Relaxed surfaces of HfN2Sc (P4/nmm)

Miller indices refer to the conventional cell with roughly a = 3.2 Å, c = 9.0 Å. A slab's termination, or an adsorbate's site, needn't be the most stable one. Unless it was free, the lattice is the bulk crystal's, which may come from another functional.

A (001) slab (2 Hf, 4 N and 2 Sc atoms), relaxed in r2SCAN:
8
Lattice="3.1868 0 0 0 3.1868 0 0 0 21.7529" pbc="T T F"
N 0.797 0.797 7.476
Hf 2.39 2.39 7.639
N 2.39 2.39 9.697
Sc 0.797 0.797 9.82
Sc 2.39 2.39 11.933
N 0.797 0.797 12.056
Hf 0.797 0.797 14.113
N 2.39 2.39 14.277

A (001) slab with H added as an adsorbate (1 H, 8 Hf, 16 N and 8 Sc atoms), relaxed in r2SCAN with the first 16 atoms held:
33
Lattice="6.3737 0 0 0 6.3737 0 0 0 21.7529" pbc="T T F"
N 0.797 0.797 6.226
N 3.984 0.797 6.226
N 0.797 3.984 6.226
N 3.984 3.984 6.226
Hf 2.39 2.39 6.389
Hf 5.577 2.39 6.389
Hf 2.39 5.577 6.389
Hf 5.577 5.577 6.389
N 2.39 2.39 8.447
N 5.577 2.39 8.447
N 2.39 5.577 8.447
N 5.577 5.577 8.447
Sc 0.797 0.797 8.57
Sc 3.984 0.797 8.57
Sc 0.797 3.984 8.57
Sc 3.984 3.984 8.57
Sc 2.368 2.368 10.705
Sc 5.599 2.368 10.705
Sc 2.368 5.599 10.705
Sc 5.599 5.599 10.705
N 0.797 0.797 10.786
N 3.984 0.797 10.824
N 0.797 3.984 10.824
N 3.984 3.984 10.803
Hf 3.984 0.797 12.889
Hf 0.797 3.984 12.889
Hf 3.984 3.984 12.851
N 2.402 2.402 12.987
N 5.565 2.402 12.987
N 2.402 5.565 12.987
N 5.565 5.565 12.987
Hf 0.797 0.797 13.095
H 0.797 0.797 15.001

A (001) slab with H added as an adsorbate (1 H, 8 Hf, 16 N and 8 Sc atoms), relaxed in r2SCAN with the first 16 atoms held:
33
Lattice="6.3737 0 0 0 6.3737 0 0 0 21.7529" pbc="T T F"
N 0.797 0.797 6.226
N 3.984 0.797 6.226
N 0.797 3.984 6.226
N 3.984 3.984 6.226
Hf 2.39 2.39 6.389
Hf 5.577 2.39 6.389
Hf 2.39 5.577 6.389
Hf 5.577 5.577 6.389
N 2.39 2.39 8.447
N 5.577 2.39 8.447
N 2.39 5.577 8.447
N 5.577 5.577 8.447
Sc 0.797 0.797 8.57
Sc 3.984 0.797 8.57
Sc 0.797 3.984 8.57
Sc 3.984 3.984 8.57
Sc 2.36 2.39 10.705
Sc 5.607 2.39 10.705
Sc 2.375 5.577 10.699
Sc 5.592 5.577 10.699
N 3.984 0.806 10.792
N 3.984 3.974 10.792
N 0.797 0.796 10.855
N 0.797 3.984 10.855
Hf 3.984 0.792 12.843
Hf 3.984 3.988 12.843
N 2.478 5.577 12.877
N 5.489 5.577 12.877
Hf 0.797 0.744 13.005
N 2.382 2.39 13.045
N 5.585 2.39 13.045
Hf 0.797 4.036 13.005
H 0.797 5.577 14.59
